Relaxed point defects in TeO3 (R-3c)

Each is one defect in a periodic cell, named by the atoms that it adds and removes. Nearby atoms may have rearranged, and its site needn't be the most stable one. Unless it was free, the lattice is the bulk crystal's, which may come from another functional.

O in place of one Te atom (O49Te15, charge -4), loosely relaxed in r2SCAN+rVV10:
64
Lattice="-4.9035 -8.4931 0 -9.8069 0 0 -4.9035 -2.831 -8.7191" pbc="T T T"
O -14.58 -3.446 -8.162
O -7.963 -5.624 -7.668
O -15.42 -9.897 -7.621
O -10.629 -9.773 -7.608
O -13.139 -8.371 -7.619
O -8.218 -8.286 -7.612
O -15.564 -7.176 -7.63
O -10.726 -7.049 -7.625
O -12.966 -5.668 -7.644
O -10.732 -4.099 -7.635
O -8.289 -2.938 -7.604
O -5.529 -4.369 -7.548
O -13.388 -2.956 -7.406
Te -9.888 -8.51 -6.616
Te -14.71 -8.482 -6.549
Te -12.278 -4.281 -6.519
Te -7.331 -4.207 -6.515
O -13.822 -9.777 -5.488
O -16.273 -8.595 -5.474
O -14.031 -7.069 -5.466
O -9.171 -7.08 -5.488
O -8.908 -4.426 -5.47
O -11.615 -2.82 -5.479
O -6.624 -2.762 -5.473
O -8.929 -9.754 -5.448
O -11.359 -5.528 -5.43
O -6.475 -5.549 -5.397
O -13.833 -4.398 -5.405
O -11.376 -8.505 -5.334
Te -12.254 -9.867 -4.36
Te -7.387 -9.884 -4.372
Te -9.789 -5.718 -4.307
Te -4.908 -5.687 -4.318
O -8.221 -2.806 -3.481
O -8.091 -8.466 -3.355
O -10.719 -1.566 -3.35
O -12.959 -8.484 -3.301
O -5.778 -6.982 -3.273
O -13.105 -5.743 -3.345
O -10.441 -4.238 -3.289
O -5.596 -4.236 -3.268
O -3.356 -2.716 -3.273
O -5.781 -1.519 -3.253
O -10.754 -6.948 -3.212
O -8.217 -5.868 -3.243
Te -9.725 -2.798 -2.201
Te -4.91 -2.822 -2.182
Te -7.307 -7.196 -2.078
Te -12.379 -7.064 -2.095
O -8.921 -1.502 -1.316
O -6.581 -8.467 -1.084
O -11.384 -8.387 -1.061
O -9.002 -7.152 -1.092
O -13.82 -7.11 -1.07
O -11.505 -5.599 -1.116
O -6.662 -5.629 -1.122
O -8.904 -4.223 -1.121
O -4.019 -4.099 -1.093
O -11.342 -2.953 -1.118
O -6.484 -2.932 -1.122
O -4.232 -1.416 -1.082
Te -9.822 -8.47 -0.019
Te -7.357 -4.256 -0.031
Te -12.224 -4.236 -0.031

O in place of one Te atom (O49Te15, charge -6), loosely relaxed in r2SCAN+rVV10:
64
Lattice="-4.9035 -8.4931 0 -9.8069 0 0 -4.9035 -2.831 -8.7191" pbc="T T T"
Te -12.257 -7.02 -8.704
Te -9.802 -2.846 -8.708
O -11.008 -10.206 -7.727
O -8.059 -8.371 -7.676
O -10.723 -7.063 -7.665
O -15.377 -9.904 -7.622
O -13.12 -8.372 -7.615
O -15.502 -7.18 -7.628
O -8.093 -5.766 -7.616
O -12.979 -5.654 -7.62
O -10.666 -4.152 -7.645
O -8.281 -3.013 -7.613
O -13.099 -2.84 -7.586
O -5.78 -4.422 -7.513
Te -9.789 -8.591 -6.661
Te -7.268 -4.339 -6.569
Te -12.333 -4.112 -6.615
Te -14.687 -8.493 -6.537
O -13.845 -9.811 -5.458
O -9.23 -7.099 -5.46
O -11.408 -5.446 -5.511
O -8.873 -4.386 -5.504
O -11.419 -8.662 -5.435
O -16.236 -8.597 -5.439
O -13.999 -7.087 -5.445
O -13.861 -4.337 -5.421
O -11.478 -2.861 -5.361
O -6.674 -2.861 -5.427
O -8.845 -9.817 -5.348
O -6.535 -5.627 -5.265
Te -14.683 -5.663 -4.355
Te -9.846 -5.638 -4.413
Te -7.343 -1.436 -4.36
Te -12.207 -1.446 -4.337
O -13.059 -5.728 -3.405
O -8.213 -2.794 -3.377
O -12.906 -8.527 -3.265
O -10.738 -6.931 -3.292
O -8.27 -5.799 -3.261
O -10.418 -4.189 -3.263
O -5.74 -1.561 -3.273
O -10.665 -1.504 -3.255
O -7.98 -8.503 -3.241
O -5.715 -6.958 -3.225
O -5.572 -4.263 -3.232
O -3.29 -2.752 -3.205
Te -7.345 -7.027 -2.175
Te -4.875 -2.845 -2.17
Te -12.289 -7.04 -2.146
Te -9.709 -2.763 -2.12
O -11.415 -5.57 -1.178
O -11.298 -8.372 -1.123
O -8.941 -7.188 -1.074
O -13.736 -6.992 -1.138
O -8.874 -4.226 -1.115
O -4.004 -4.136 -1.091
O -11.364 -2.936 -1.109
O -6.479 -2.917 -1.146
O -9.025 -1.468 -1.124
O -4.192 -1.428 -1.09
O -6.585 -8.403 -1.003
O -6.642 -5.63 -1.04
O -5.581 -8.065 -0.058
Te -12.182 -4.249 -0.031

O in place of one Te atom (O49Te15, charge +3, atomic moments summing to 0.9 μB), loosely relaxed in r2SCAN+rVV10:
64
Lattice="-4.9035 -8.4931 0 -9.8069 0 0 -4.9035 -2.831 -8.7191" pbc="T T T"
Te -17.153 -7.103 -8.7
Te -12.236 -7.085 -8.715
O -5.043 -2.846 -7.87
O -8.256 -8.485 -7.685
O -10.635 -7.321 -7.679
O -12.931 -5.629 -7.698
O -7.996 -5.627 -7.663
O -8.155 -2.969 -7.673
O -15.352 -9.947 -7.625
O -13.123 -8.394 -7.644
O -15.601 -7.221 -7.621
O -10.639 -4.151 -7.639
O -5.655 -4.028 -7.564
O -13.003 -2.861 -7.578
O -10.63 -10.226 -7.394
Te -14.681 -8.518 -6.539
Te -9.75 -8.522 -6.507
Te -12.218 -4.25 -6.546
Te -7.445 -4.246 -6.46
O -16.257 -8.648 -5.455
O -11.355 -8.642 -5.484
O -14.006 -7.078 -5.472
O -9.034 -7.088 -5.498
O -11.394 -5.654 -5.53
O -6.465 -5.554 -5.506
O -13.817 -4.341 -5.489
O -13.795 -9.828 -5.442
O -8.922 -9.845 -5.428
O -9.012 -4.337 -5.423
O -11.489 -2.902 -5.368
O -6.701 -2.919 -5.327
Te -9.847 -5.744 -4.446
Te -14.686 -5.646 -4.406
Te -12.224 -1.456 -4.368
Te -7.343 -1.418 -4.34
O -5.822 -6.94 -3.36
O -12.947 -8.493 -3.272
O -8.005 -8.511 -3.275
O -10.629 -7.061 -3.318
O -13.119 -5.79 -3.281
O -8.297 -5.704 -3.325
O -10.631 -4.413 -3.308
O -5.558 -4.276 -3.261
O -3.301 -2.732 -3.261
O -5.787 -1.536 -3.257
O -10.626 -1.585 -3.248
O -8.222 -2.67 -3.111
Te -7.394 -6.989 -2.296
Te -9.882 -3.058 -2.311
Te -12.186 -7.086 -2.247
Te -4.88 -2.846 -2.185
O -14.719 -8.397 -1.531
O -6.208 -8.319 -1.201
O -14.023 -7.231 -1.167
O -11.404 -8.372 -1.082
O -8.844 -7.215 -1.088
O -11.583 -5.711 -1.076
O -6.673 -5.676 -1.116
O -8.955 -4.122 -1.062
O -3.965 -4.146 -1.103
O -6.426 -2.966 -1.069
O -11.304 -2.914 -1.062
O -4.19 -1.407 -1.123
Te -4.88 -0.018 -0.021

O in place of one Te atom (O49Te15, charge +1, atomic moments summing to 0.9 μB), loosely relaxed in r2SCAN+rVV10:
64
Lattice="-4.9035 -8.4931 0 -9.8069 0 0 -4.9035 -2.831 -8.7191" pbc="T T T"
Te -7.366 -7.112 -8.687
O -5.126 -2.74 -7.837
O -8.269 -8.47 -7.663
O -13.129 -8.397 -7.656
O -10.652 -7.302 -7.664
O -12.911 -5.66 -7.691
O -8.176 -2.964 -7.663
O -12.865 -2.911 -7.672
O -15.346 -9.942 -7.638
O -15.606 -7.223 -7.623
O -8.009 -5.651 -7.64
O -10.555 -4.186 -7.621
O -10.76 -10.072 -7.454
O -5.712 -3.979 -7.498
Te -12.192 -4.23 -6.584
Te -9.8 -8.566 -6.524
Te -14.683 -8.522 -6.549
Te -7.414 -4.235 -6.483
O -8.921 -9.884 -5.471
O -16.255 -8.653 -5.465
O -14.003 -7.084 -5.493
O -9.08 -7.131 -5.489
O -11.376 -5.625 -5.529
O -6.455 -5.543 -5.498
O -13.779 -4.346 -5.485
O -13.802 -9.824 -5.446
O -11.364 -8.598 -5.419
O -8.965 -4.376 -5.4
O -11.469 -2.906 -5.347
O -6.717 -2.887 -5.327
Te -9.852 -5.768 -4.419
Te -14.664 -5.637 -4.421
Te -12.24 -1.466 -4.392
Te -12.255 -9.897 -4.335
O -5.804 -6.917 -3.389
O -12.956 -8.511 -3.268
O -8.015 -8.525 -3.326
O -10.691 -7.028 -3.269
O -13.108 -5.791 -3.312
O -8.295 -5.768 -3.306
O -10.595 -4.398 -3.289
O -5.552 -4.262 -3.278
O -3.303 -2.742 -3.267
O -10.655 -1.584 -3.252
O -5.781 -1.541 -3.266
O -8.236 -2.667 -3.12
Te -7.344 -7.045 -2.281
Te -9.893 -3.022 -2.293
Te -12.28 -7.099 -2.186
Te -4.878 -2.844 -2.192
O -14.746 -8.462 -1.601
O -6.208 -8.27 -1.163
O -11.344 -8.389 -1.118
O -13.896 -7.322 -1.073
O -8.824 -7.239 -1.085
O -11.6 -5.701 -1.064
O -6.682 -5.635 -1.147
O -8.955 -4.097 -1.062
O -3.976 -4.148 -1.106
O -6.424 -2.952 -1.076
O -11.327 -2.918 -1.053
O -4.168 -1.421 -1.133
Te -7.326 -4.257 -0.005
Te -4.872 -0.028 -0.027

O in place of one Te atom (O49Te15, charge +5, atomic moments summing to 2.6 μB), loosely relaxed in r2SCAN+rVV10:
64
Lattice="-4.9035 -8.4931 0 -9.8069 0 0 -4.9035 -2.831 -8.7191" pbc="T T T"
O -15.337 -9.942 -7.66
O -8.299 -8.484 -7.716
O -10.662 -7.269 -7.681
O -8.027 -5.65 -7.672
O -12.966 -5.59 -7.749
O -8.193 -2.983 -7.673
O -13.119 -8.369 -7.645
O -15.618 -7.225 -7.636
O -10.63 -4.211 -7.648
O -5.682 -3.951 -7.62
O -10.754 -10.206 -7.536
O -5.063 -2.788 -7.527
O -12.611 -2.644 -7.367
Te -14.69 -8.512 -6.559
Te -9.769 -8.455 -6.505
Te -12.147 -4.407 -6.517
Te -7.499 -4.274 -6.472
O -8.925 -9.852 -5.499
O -13.81 -9.812 -5.454
O -16.283 -8.65 -5.482
O -11.362 -8.631 -5.483
O -14.007 -7.076 -5.483
O -8.991 -7.091 -5.466
O -11.371 -5.768 -5.481
O -6.439 -5.544 -5.546
O -13.754 -4.354 -5.504
O -11.493 -2.875 -5.467
O -9.055 -4.355 -5.43
O -6.717 -2.901 -5.403
Te -9.808 -5.762 -4.399
Te -14.679 -5.659 -4.409
Te -12.247 -1.418 -4.362
Te -7.363 -1.425 -4.351
O -10.656 -4.398 -3.359
O -10.573 -7.091 -3.283
O -5.815 -6.98 -3.342
O -13.115 -5.805 -3.273
O -8.254 -5.668 -3.313
O -5.563 -4.278 -3.306
O -3.307 -2.727 -3.299
O -10.634 -1.582 -3.278
O -5.795 -1.543 -3.285
O -12.964 -8.504 -3.242
O -8.013 -8.511 -3.23
O -8.244 -2.705 -3.161
Te -12.152 -7.092 -2.259
Te -7.395 -6.978 -2.285
Te -9.898 -3.055 -2.325
Te -4.892 -2.851 -2.209
O -14.646 -8.393 -1.204
O -6.152 -8.428 -1.163
O -14.131 -7.155 -1.221
O -8.832 -7.215 -1.077
O -11.576 -5.712 -1.093
O -6.643 -5.699 -1.103
O -8.971 -4.141 -1.087
O -3.976 -4.149 -1.134
O -6.454 -2.978 -1.112
O -11.317 -2.906 -1.074
O -4.209 -1.415 -1.142
O -11.459 -8.389 -1.036
Te -12.261 -4.274 -0.007
Te -7.351 -4.258 -0.034
Te -4.882 -0.037 -0.031

O in place of one Te atom (O49Te15, charge -1, atomic moments summing to 0.8 μB), loosely relaxed in r2SCAN+rVV10:
64
Lattice="-4.9035 -8.4931 0 -9.8069 0 0 -4.9035 -2.831 -8.7191" pbc="T T T"
O -14.662 -3.25 -8.078
O -15.386 -9.914 -7.63
O -10.651 -9.807 -7.616
O -13.139 -8.382 -7.636
O -8.252 -8.339 -7.627
O -15.588 -7.194 -7.636
O -10.716 -7.139 -7.631
O -12.958 -5.682 -7.644
O -7.983 -5.618 -7.642
O -10.72 -4.117 -7.642
O -13.331 -3.005 -7.555
O -8.213 -2.963 -7.648
O -5.554 -4.288 -7.52
Te -9.852 -8.49 -6.561
Te -14.704 -8.489 -6.548
Te -12.259 -4.308 -6.523
Te -7.369 -4.218 -6.49
O -13.816 -9.792 -5.473
O -8.939 -9.794 -5.479
O -16.278 -8.62 -5.476
O -14.026 -7.063 -5.48
O -9.136 -7.081 -5.463
O -11.606 -2.83 -5.503
O -11.385 -8.532 -5.372
O -11.359 -5.569 -5.441
O -6.475 -5.538 -5.442
O -13.815 -4.367 -5.424
O -8.934 -4.386 -5.431
O -6.65 -2.798 -5.447
Te -12.262 -9.872 -4.354
Te -7.379 -9.909 -4.383
Te -14.702 -5.663 -4.353
Te -9.806 -5.715 -4.31
O -12.984 -8.503 -3.263
O -8.057 -8.503 -3.313
O -5.783 -6.962 -3.336
O -13.108 -5.756 -3.338
O -8.227 -5.836 -3.254
O -10.491 -4.261 -3.276
O -5.594 -4.241 -3.276
O -8.229 -2.735 -3.318
O -3.348 -2.722 -3.279
O -10.702 -1.579 -3.335
O -5.788 -1.518 -3.267
O -10.735 -6.966 -3.211
Te -7.289 -7.141 -2.151
Te -9.801 -2.835 -2.2
Te -4.914 -2.826 -2.188
Te -12.362 -7.073 -2.137
O -6.295 -8.334 -1.178
O -9.005 -1.436 -1.207
O -11.399 -8.36 -1.059
O -8.901 -7.206 -1.081
O -13.9 -7.132 -1.084
O -11.589 -5.637 -1.09
O -6.662 -5.628 -1.128
O -8.93 -4.174 -1.118
O -4.019 -4.1 -1.086
O -11.352 -2.922 -1.078
O -6.483 -2.928 -1.105
O -4.225 -1.412 -1.097
Te -9.813 -8.484 -0.021
Te -7.361 -4.259 -0.034
Te -2.447 -4.236 -0.003

O in place of one Te atom (O49Te15, charge -3, atomic moments summing to 0.9 μB), loosely relaxed in r2SCAN+rVV10:
64
Lattice="-4.9035 -8.4931 0 -9.8069 0 0 -4.9035 -2.831 -8.7191" pbc="T T T"
O -14.65 -3.36 -8.197
O -12.96 -5.679 -7.653
O -7.962 -5.605 -7.657
O -15.402 -9.906 -7.615
O -10.623 -9.789 -7.619
O -13.137 -8.376 -7.624
O -8.212 -8.291 -7.605
O -15.565 -7.175 -7.622
O -10.719 -7.074 -7.627
O -5.581 -4.335 -7.568
O -10.72 -4.109 -7.629
O -8.255 -2.945 -7.605
O -13.361 -3 -7.53
Te -9.875 -8.518 -6.613
Te -14.703 -8.486 -6.544
Te -12.275 -4.301 -6.524
Te -7.354 -4.212 -6.5
O -13.816 -9.789 -5.478
O -8.922 -9.784 -5.479
O -16.265 -8.604 -5.469
O -14.022 -7.071 -5.465
O -9.17 -7.083 -5.49
O -11.624 -2.822 -5.502
O -6.64 -2.788 -5.459
O -11.362 -5.541 -5.43
O -6.469 -5.532 -5.427
O -13.842 -4.39 -5.434
O -8.915 -4.412 -5.44
O -11.375 -8.518 -5.348
Te -12.256 -9.857 -4.354
Te -7.388 -9.891 -4.381
Te -14.703 -5.682 -4.324
Te -9.797 -5.731 -4.3
O -8.088 -8.472 -3.364
O -8.226 -2.758 -3.386
O -12.964 -8.503 -3.269
O -5.777 -6.977 -3.293
O -13.098 -5.74 -3.346
O -10.45 -4.236 -3.291
O -5.591 -4.235 -3.273
O -3.346 -2.723 -3.276
O -10.713 -1.569 -3.343
O -5.772 -1.527 -3.273
O -10.758 -6.957 -3.203
O -8.22 -5.87 -3.242
Te -9.767 -2.803 -2.191
Te -4.906 -2.823 -2.184
Te -7.298 -7.198 -2.092
Te -12.378 -7.06 -2.086
O -8.965 -1.463 -1.234
O -6.562 -8.467 -1.097
O -11.379 -8.382 -1.053
O -8.98 -7.16 -1.086
O -13.823 -7.113 -1.064
O -11.505 -5.589 -1.114
O -6.662 -5.628 -1.132
O -8.911 -4.188 -1.121
O -4.012 -4.093 -1.082
O -11.345 -2.928 -1.091
O -6.482 -2.929 -1.12
O -4.224 -1.412 -1.089
Te -9.815 -8.475 -0.017
Te -7.349 -4.265 -0.034
Te -12.225 -4.237 -0.013

O in place of one Te atom (O49Te15, charge -5, atomic moments summing to 0.9 μB), loosely relaxed in r2SCAN+rVV10:
64
Lattice="-4.9035 -8.4931 0 -9.8069 0 0 -4.9035 -2.831 -8.7191" pbc="T T T"
Te -12.249 -7.033 -8.703
Te -9.799 -2.843 -8.712
O -11.051 -10.211 -7.91
O -10.698 -7.098 -7.695
O -15.368 -9.903 -7.627
O -13.103 -8.381 -7.607
O -8.041 -8.348 -7.633
O -15.49 -7.172 -7.629
O -8.1 -5.751 -7.611
O -12.963 -5.665 -7.611
O -10.662 -4.149 -7.643
O -8.26 -3.007 -7.632
O -13.099 -2.835 -7.561
O -5.786 -4.408 -7.498
Te -9.742 -8.543 -6.579
Te -7.287 -4.334 -6.552
Te -12.329 -4.123 -6.611
Te -14.68 -8.492 -6.536
O -13.838 -9.801 -5.453
O -11.391 -5.471 -5.506
O -8.892 -4.391 -5.477
O -6.673 -2.817 -5.476
O -16.232 -8.603 -5.44
O -11.421 -8.609 -5.383
O -14.007 -7.088 -5.435
O -9.178 -7.068 -5.442
O -13.846 -4.347 -5.414
O -11.474 -2.876 -5.352
O -8.828 -9.818 -5.314
O -6.544 -5.616 -5.266
Te -14.689 -5.661 -4.355
Te -9.863 -5.63 -4.382
Te -7.341 -1.418 -4.352
Te -12.181 -1.45 -4.327
O -13.074 -5.753 -3.386
O -8.208 -2.794 -3.382
O -8.013 -8.47 -3.293
O -10.738 -6.925 -3.274
O -8.285 -5.785 -3.265
O -5.743 -1.561 -3.269
O -10.639 -1.514 -3.265
O -12.921 -8.523 -3.234
O -5.758 -6.949 -3.235
O -5.565 -4.254 -3.242
O -10.422 -4.194 -3.25
O -3.272 -2.733 -3.191
Te -7.368 -7.05 -2.196
Te -4.868 -2.842 -2.172
Te -12.321 -7.045 -2.118
Te -9.695 -2.762 -2.11
O -6.594 -8.495 -1.233
O -11.441 -5.578 -1.163
O -11.306 -8.364 -1.115
O -8.93 -7.176 -1.079
O -13.778 -6.982 -1.113
O -6.668 -5.655 -1.092
O -8.876 -4.229 -1.107
O -3.99 -4.127 -1.09
O -11.35 -2.939 -1.098
O -6.474 -2.936 -1.149
O -9 -1.476 -1.111
O -4.2 -1.416 -1.098
O -5.624 -8.156 -0.015
Te -12.181 -4.24 -0.016

Te in place of one O atom (O47Te17, charge +2), loosely relaxed in r2SCAN+rVV10:
64
Lattice="-4.9035 -8.4931 0 -9.8069 0 0 -4.9035 -2.831 -8.7191" pbc="T T T"
Te -12.261 -7.057 -8.709
O -15.592 -7.09 -7.77
O -10.635 -9.852 -7.711
O -10.678 -7.112 -7.667
O -10.642 -4.159 -7.672
O -5.764 -4.15 -7.702
O -13.169 -8.35 -7.646
O -8.241 -8.432 -7.639
O -12.97 -5.654 -7.627
O -8.068 -5.672 -7.643
O -13.232 -2.869 -7.639
O -15.348 -9.962 -7.497
O -8.268 -2.96 -7.531
Te -9.87 -8.474 -6.648
Te -14.774 -8.326 -6.617
Te -7.267 -4.281 -6.599
Te -12.325 -4.222 -6.523
O -9.231 -9.8 -5.487
O -13.727 -9.672 -5.459
O -16.215 -8.525 -5.49
O -11.424 -8.472 -5.503
O -9.04 -7.172 -5.492
O -14.006 -7.032 -5.462
O -6.669 -2.818 -5.457
O -11.318 -5.696 -5.413
O -6.532 -5.584 -5.45
O -8.875 -4.474 -5.438
O -13.969 -4.38 -5.432
Te -9.976 -2.776 -4.962
Te -7.648 -9.862 -4.43
Te -12.089 -9.813 -4.372
Te -9.828 -5.907 -4.352
Te -4.949 -5.661 -4.329
O -8.398 -2.699 -3.532
O -10.413 -4.171 -3.438
O -12.937 -8.528 -3.255
O -8.13 -8.469 -3.256
O -5.83 -6.994 -3.276
O -13.142 -5.791 -3.284
O -8.29 -5.795 -3.25
O -10.586 -1.669 -3.303
O -10.668 -7.067 -3.156
O -5.693 -4.28 -3.218
O -3.443 -2.763 -3.235
O -5.779 -1.502 -3.193
Te -12.303 -7.079 -2.156
Te -7.371 -7.082 -2.155
Te -4.942 -2.887 -2.138
Te -9.824 -2.802 -1.971
O -6.477 -8.436 -1.14
O -13.902 -7.136 -1.147
O -11.58 -5.623 -1.125
O -6.695 -5.646 -1.087
O -8.931 -4.186 -1.121
O -11.483 -2.932 -1.137
O -6.571 -2.92 -1.136
O -9.058 -1.385 -1.051
O -4.223 -1.429 -1.117
O -11.439 -8.341 -1.022
O -8.912 -7.195 -1.029
O -4.107 -4.2 -1.044
Te -4.926 -8.421 -0.013
Te -2.523 -4.261 -0.016
Te -4.917 -0.037 -0.013

Te in place of one O atom (O47Te17, charge +4), loosely relaxed in r2SCAN+rVV10:
64
Lattice="-4.9035 -8.4931 0 -9.8069 0 0 -4.9035 -2.831 -8.7191" pbc="T T T"
O -15.596 -7.088 -7.752
O -13.107 -5.798 -7.765
O -10.606 -9.879 -7.7
O -13.191 -8.423 -7.682
O -10.764 -7.114 -7.668
O -5.725 -4.141 -7.668
O -8.249 -8.409 -7.61
O -8.056 -5.651 -7.619
O -13.149 -2.931 -7.585
O -15.377 -9.943 -7.498
O -10.731 -4.065 -7.465
O -8.328 -2.954 -7.486
Te -9.893 -8.452 -6.651
Te -12.416 -4.468 -6.711
Te -14.774 -8.318 -6.609
Te -7.258 -4.262 -6.588
O -9.253 -9.764 -5.471
O -16.196 -8.564 -5.45
O -11.444 -8.447 -5.51
O -9.119 -7.087 -5.534
O -13.97 -6.988 -5.494
O -6.435 -5.55 -5.476
O -6.671 -2.798 -5.451
O -13.716 -9.645 -5.446
O -11.406 -5.441 -5.394
O -8.854 -4.451 -5.409
O -13.796 -4.302 -5.433
Te -9.948 -2.726 -4.958
Te -7.659 -9.931 -4.469
Te -12.072 -9.786 -4.356
Te -9.811 -5.839 -4.339
Te -4.91 -5.661 -4.311
O -8.404 -2.673 -3.517
O -10.41 -4.154 -3.431
O -8.127 -8.528 -3.301
O -5.78 -7.022 -3.291
O -8.245 -5.836 -3.285
O -5.649 -4.248 -3.275
O -10.599 -1.65 -3.308
O -12.937 -8.503 -3.242
O -10.705 -7.027 -3.226
O -13.139 -5.761 -3.249
O -3.427 -2.731 -3.179
O -5.774 -1.485 -3.162
Te -7.349 -7.162 -2.218
Te -12.294 -7.067 -2.142
Te -4.948 -2.879 -2.113
Te -9.833 -2.794 -1.973
O -6.644 -5.731 -1.151
O -8.954 -4.239 -1.197
O -6.468 -8.478 -1.14
O -8.903 -7.217 -1.089
O -13.865 -7.146 -1.077
O -11.573 -5.625 -1.108
O -6.595 -2.973 -1.14
O -11.474 -2.915 -1.112
O -11.427 -8.355 -1.023
O -4.116 -4.196 -1.021
O -4.294 -1.466 -0.981
O -9.03 -1.389 -1.044
Te -7.378 -4.369 -0.097
Te -9.828 -8.469 -0.004
Te -4.921 -8.438 -0.007
Te -2.523 -4.252 -0.002

Te in place of one O atom (O47Te17, charge +6), loosely relaxed in r2SCAN+rVV10:
64
Lattice="-4.9035 -8.4931 0 -9.8069 0 0 -4.9035 -2.831 -8.7191" pbc="T T T"
O -13.159 -5.787 -7.774
O -13.16 -8.389 -7.664
O -8.234 -8.41 -7.663
O -15.619 -7.094 -7.709
O -5.725 -4.179 -7.702
O -10.55 -9.939 -7.63
O -10.733 -7.125 -7.632
O -8.053 -5.657 -7.64
O -13.136 -2.995 -7.644
O -15.385 -9.972 -7.431
O -10.744 -4.043 -7.411
O -8.466 -2.992 -7.309
Te -12.457 -4.499 -6.689
Te -9.822 -8.485 -6.644
Te -14.748 -8.317 -6.625
Te -7.207 -4.319 -6.588
O -8.953 -9.841 -5.492
O -13.742 -9.627 -5.473
O -16.327 -8.671 -5.482
O -11.336 -8.525 -5.471
O -9.085 -7.132 -5.471
O -14.014 -7.037 -5.445
O -6.438 -5.594 -5.449
O -11.415 -5.484 -5.409
O -8.838 -4.524 -5.416
O -13.829 -4.316 -5.421
O -6.691 -2.826 -5.443
Te -9.859 -2.829 -5.32
Te -12.085 -9.809 -4.34
Te -9.836 -5.865 -4.299
Te -4.922 -5.671 -4.276
Te -7.583 -9.645 -4.229
O -8.499 -2.657 -3.608
O -10.462 -4.165 -3.49
O -10.751 -1.643 -3.501
O -12.945 -8.512 -3.26
O -5.85 -7.024 -3.282
O -13.14 -5.769 -3.252
O -5.631 -4.214 -3.279
O -3.329 -2.658 -3.266
O -10.71 -7.065 -3.196
O -8.268 -5.769 -3.235
O -5.728 -1.479 -3.2
O -8.265 -8.375 -3.121
Te -12.309 -7.077 -2.141
Te -7.359 -7.025 -2.102
Te -9.866 -2.856 -2.097
Te -4.92 -2.847 -2.14
O -8.923 -4.204 -1.205
O -9.123 -1.391 -1.186
O -6.531 -8.42 -1.085
O -13.885 -7.154 -1.094
O -6.566 -5.658 -1.094
O -11.558 -5.645 -1.107
O -4.076 -4.17 -1.099
O -11.464 -2.919 -1.143
O -6.544 -2.912 -1.114
O -11.445 -8.386 -1.032
O -8.917 -7.13 -0.97
O -4.236 -1.439 -0.992
Te -7.352 -4.3 -0.072
Te -9.859 -8.47 -0.031
Te -4.92 -8.471 -0.038
Te -2.511 -4.251 -0.037

Te in place of one O atom (O47Te17, charge +3, atomic moments summing to 0.9 μB), loosely relaxed in r2SCAN+rVV10:
64
Lattice="-4.9035 -8.4931 0 -9.8069 0 0 -4.9035 -2.831 -8.7191" pbc="T T T"
O -15.6 -7.089 -7.753
O -10.624 -9.865 -7.705
O -13.183 -8.375 -7.66
O -10.712 -7.116 -7.67
O -13.021 -5.708 -7.679
O -5.746 -4.146 -7.688
O -8.244 -8.422 -7.629
O -8.066 -5.661 -7.634
O -10.672 -4.127 -7.598
O -13.199 -2.883 -7.629
O -15.363 -9.955 -7.493
O -8.294 -2.955 -7.506
Te -9.878 -8.466 -6.65
Te -14.778 -8.325 -6.611
Te -12.366 -4.32 -6.604
Te -7.26 -4.273 -6.595
O -9.233 -9.786 -5.482
O -13.724 -9.662 -5.452
O -16.215 -8.545 -5.465
O -11.43 -8.458 -5.504
O -9.071 -7.139 -5.507
O -14 -7.02 -5.47
O -6.489 -5.567 -5.458
O -11.344 -5.598 -5.413
O -8.86 -4.467 -5.422
O -13.91 -4.351 -5.43
O -6.673 -2.809 -5.45
Te -9.951 -2.762 -4.966
Te -7.643 -9.901 -4.453
Te -12.079 -9.798 -4.364
Te -9.822 -5.882 -4.346
Te -4.932 -5.662 -4.316
O -8.405 -2.688 -3.524
O -10.413 -4.162 -3.435
O -8.119 -8.507 -3.277
O -5.81 -7.005 -3.279
O -13.136 -5.781 -3.274
O -8.273 -5.814 -3.263
O -10.595 -1.656 -3.317
O -12.936 -8.518 -3.247
O -10.683 -7.053 -3.184
O -5.674 -4.267 -3.239
O -3.431 -2.747 -3.211
O -5.773 -1.494 -3.181
Te -7.363 -7.118 -2.182
Te -12.298 -7.073 -2.147
Te -4.942 -2.882 -2.127
Te -9.834 -2.796 -1.977
O -8.944 -4.199 -1.15
O -6.477 -8.453 -1.137
O -8.911 -7.204 -1.056
O -13.89 -7.139 -1.121
O -6.682 -5.681 -1.114
O -11.576 -5.622 -1.117
O -11.48 -2.921 -1.125
O -6.579 -2.938 -1.135
O -9.052 -1.386 -1.055
O -4.249 -1.445 -1.056
O -11.433 -8.347 -1.02
O -4.109 -4.199 -1.039
Te -4.926 -8.427 -0.012
Te -7.368 -4.282 -0.035
Te -2.525 -4.256 -0.01
Te -4.919 -0.009 -0.008
